Relaxed structures: P312 SrGeTeO6(0001) on R-3m LiCoO2(0001)

2 cells of SrGeTeO6(0001) on 6 of LiCoO2(0001), with [2-1-10] along [1-100]; the film is strained by −4.2% and −4.2% in the plane and +4.1% along its normal. The learned potential PET-MAD placed the film on the substrate, for up to three pairs of terminations. DFT then relaxed up to 6 Å on each side of the interface, with the rest of the substrate held and the rest of the film rigid, and the same atoms of each slab alone.

The interface (24 Co, 8 Ge, 24 Li, 96 O, 8 Sr and 8 Te atoms), relaxed in r2SCAN+rVV10:
168
Lattice="-4.2046 -2.4275 0 4.2046 -7.2826 0 0 0 53.76" pbc="T T F"
Li -0.043 -6.499 6.664
Li -1.445 -4.071 6.664
Li -2.846 -1.644 6.664
O 1.384 -7.295 7.546
O -0.018 -4.867 7.546
O -1.419 -2.439 7.546
O -1.389 -7.276 7.607
O -2.791 -4.849 7.607
O -4.192 -2.421 7.607
Co -0.008 -8.097 8.611
Co -1.409 -5.669 8.611
Co 1.41 -5.661 8.562
Co -2.811 -3.242 8.611
Co 0.009 -3.233 8.562
Co -1.393 -0.806 8.562
O 0.015 -6.466 9.61
O 2.788 -6.482 9.595
O 1.386 -4.055 9.595
O -1.387 -4.038 9.61
O -2.788 -1.611 9.61
O -0.015 -1.627 9.595
Li -1.397 -7.281 10.908
Li 1.404 -7.285 10.9
Li -2.799 -4.854 10.908
Li 0.002 -4.857 10.9
Li -4.2 -2.426 10.908
Li -1.399 -2.43 10.9
O 0 -8.092 12.213
O -1.401 -5.664 12.213
O 1.401 -5.664 12.213
O -2.803 -3.237 12.213
O 0 -3.237 12.213
O -1.401 -0.809 12.213
Co 0 -6.473 13.234
Co 2.803 -6.473 13.234
Co -1.401 -4.046 13.234
Co 1.401 -4.046 13.234
Co -2.803 -1.618 13.234
Co 0 -1.618 13.234
O 1.402 -7.283 14.255
O 0 -4.855 14.255
O 2.803 -4.855 14.255
O -1.401 -2.428 14.255
O 1.401 -2.427 14.255
O 0 0 14.255
Li 0 -8.092 15.544
Li -1.401 -5.664 15.544
Li 1.401 -5.664 15.544
Li -2.803 -3.237 15.544
Li 0 -3.237 15.544
Li -1.401 -0.809 15.544
O 0 -6.473 16.833
O 2.803 -6.473 16.833
O -1.401 -4.046 16.833
O 1.401 -4.046 16.833
O -2.803 -1.618 16.833
O 0 -1.618 16.833
Co 1.402 -7.283 17.854
Co 0 -4.855 17.854
Co 2.803 -4.855 17.854
Co -1.401 -2.428 17.854
Co 1.401 -2.427 17.854
Co 0 0 17.854
O 0 -8.092 18.875
O -1.401 -5.664 18.875
O 1.401 -5.664 18.875
O -2.803 -3.237 18.875
O 0 -3.237 18.875
O -1.401 -0.809 18.875
Li -0.002 -6.484 20.179
Li 2.801 -6.478 20.182
Li -1.407 -4.061 20.158
Li 1.404 -4.062 20.169
Li -2.813 -1.627 20.172
Li -0.003 -1.624 20.164
O 1.413 -2.457 21.444
O -1.404 -2.447 21.433
O 1.378 -7.286 21.485
O -0.006 -4.903 21.465
O 2.78 -4.881 21.495
O -0.001 -0.001 21.464
Co -0.006 -3.273 22.445
Co -0.012 -8.104 22.511
Co -1.415 -5.679 22.491
Co 1.382 -5.679 22.514
Co -2.793 -3.264 22.463
Co -1.406 -0.832 22.47
O -0.005 -1.704 23.427
O -2.773 -1.621 23.441
O 2.775 -6.504 23.538
O -1.398 -4.065 23.48
O 1.369 -4.056 23.533
O -0.027 -6.486 23.553
Li 1.325 -6.473 24.922
Li -1.462 -6.221 24.867
Li -0.178 -3.521 24.88
Sr -3.983 -2.613 25.154
O 1.811 -4.308 26.624
O 0.213 -7.084 26.658
O 2.799 -6.714 26.716
O -1.265 -4.268 26.669
O 0.22 -2.14 26.683
O -2.367 -1.902 26.777
Te -2.528 -5.193 27.738
Ge 3.002 -5.206 27.762
Ge -1.132 -2.778 27.825
Te 1.597 -7.646 27.854
O -1.288 -6.128 28.835
O 0.156 -8.285 28.897
O 1.754 -6.062 28.884
O -2.364 -3.679 28.888
O 0.264 -3.395 28.866
O -1.319 -1.26 28.935
Sr 0.208 -5.191 30.602
Sr -3.947 -2.791 30.615
O 0.191 -6.995 32.321
O 2.924 -6.732 32.342
O -1.281 -4.305 32.342
O 1.81 -4.319 32.314
O 0.191 -2.14 32.321
O -2.395 -1.891 32.314
Ge -1.174 -7.631 33.412
Te 1.629 -7.63 33.411
Te -2.575 -5.203 33.411
Ge -1.174 -2.776 33.412
O 0.194 -8.242 34.513
O -1.282 -6.11 34.487
O 1.779 -6.075 34.493
O -2.425 -3.648 34.493
O 0.194 -3.387 34.513
O -1.282 -1.254 34.487
Sr 0.228 -5.202 36.221
Sr -3.977 -2.774 36.221
O 0.191 -6.995 37.941
O 1.81 -4.319 37.934
O 0.191 -2.14 37.941
O -2.395 -1.891 37.934
O 2.924 -6.732 37.962
O -1.281 -4.305 37.962
Ge -1.174 -7.631 39.033
Te 1.629 -7.63 39.032
Te -2.575 -5.203 39.032
Ge -1.174 -2.776 39.033
O 0.194 -8.242 40.133
O -1.282 -6.11 40.108
O 1.779 -6.075 40.114
O -2.425 -3.648 40.114
O 0.194 -3.387 40.133
O -1.282 -1.254 40.108
Sr 0.239 -5.198 41.842
Sr -3.988 -2.769 41.84
O -1.315 -4.274 43.532
O 0.167 -2.161 43.524
O 0.235 -6.952 43.59
O 2.906 -6.706 43.579
O 1.821 -4.321 43.564
O -2.447 -1.901 43.553
Ge -1.132 -7.63 44.643
Te -2.6 -5.168 44.612
Te 1.657 -7.651 44.697
Ge -1.214 -2.761 44.665
O 0.192 -3.454 45.701
O -1.26 -1.268 45.73
O 0.203 -8.155 45.816
O -1.395 -6.13 45.786
O 1.828 -6.049 45.751
O -2.409 -3.673 45.752
Sr 0.222 -5.241 47.099

The strained slab of P312 SrGeTeO6(0001) alone (8 Ge, 48 O, 8 Sr and 8 Te atoms), relaxed in r2SCAN+rVV10:
72
Lattice="-4.2046 -2.4275 0 4.2046 -7.2826 0 0 0 35.84" pbc="T T F"
Sr -3.954 -2.83 7.065
O -1.406 -4.288 8.338
O 0.215 -7.069 8.388
O 2.906 -6.768 8.433
O 1.761 -4.412 8.421
O 0.165 -2.213 8.394
O -2.362 -1.88 8.353
Ge -1.175 -7.638 9.478
Te 1.603 -7.643 9.524
Ge -1.195 -2.861 9.501
Te 1.632 -2.855 9.452
O 0.193 -8.312 10.596
O -1.304 -6.141 10.588
O 1.82 -6.117 10.613
O -2.463 -3.708 10.552
O 0.194 -3.457 10.567
O -1.343 -1.331 10.566
Sr 0.222 -5.238 12.304
Sr 0.206 -0.406 12.299
O 0.173 -7.041 14.019
O 2.906 -6.778 14.04
O -1.299 -4.35 14.04
O 1.792 -4.364 14.012
O 0.173 -2.186 14.019
O -2.413 -1.937 14.012
Te 1.611 -7.676 15.11
Ge 3.013 -5.248 15.111
Ge -1.192 -2.821 15.111
Te 1.611 -2.821 15.11
O 0.176 -8.287 16.211
O -1.3 -6.155 16.185
O 1.761 -6.121 16.191
O -2.443 -3.693 16.191
O 0.176 -3.432 16.211
O -1.3 -1.3 16.185
Sr 0.21 -5.247 17.919
Sr 0.21 -0.392 17.919
O 0.173 -7.041 19.64
O 1.792 -4.364 19.633
O 0.173 -2.186 19.64
O -2.413 -1.937 19.633
O 2.906 -6.778 19.661
O -1.299 -4.35 19.661
Te 1.611 -7.676 20.73
Ge 3.013 -5.248 20.731
Ge -1.192 -2.821 20.731
Te 1.611 -2.821 20.73
O 0.176 -8.287 21.831
O -1.3 -6.155 21.806
O 1.761 -6.121 21.812
O -2.443 -3.693 21.812
O 0.176 -3.432 21.831
O -1.3 -1.3 21.806
Sr 0.221 -5.244 23.54
Sr 0.199 -0.387 23.538
O -1.333 -4.319 25.23
O 0.149 -2.207 25.222
O 0.217 -6.998 25.289
O 2.888 -6.752 25.278
O 1.803 -4.367 25.263
O -2.465 -1.947 25.252
Ge -1.15 -7.675 26.341
Te 1.586 -2.786 26.31
Te 1.639 -7.697 26.395
Ge -1.232 -2.807 26.363
O 1.81 -6.094 27.45
O 0.174 -3.499 27.399
O -1.278 -1.314 27.428
O 0.185 -8.201 27.514
O -1.413 -6.175 27.485
O -2.427 -3.719 27.45
Sr 0.204 -5.287 28.797
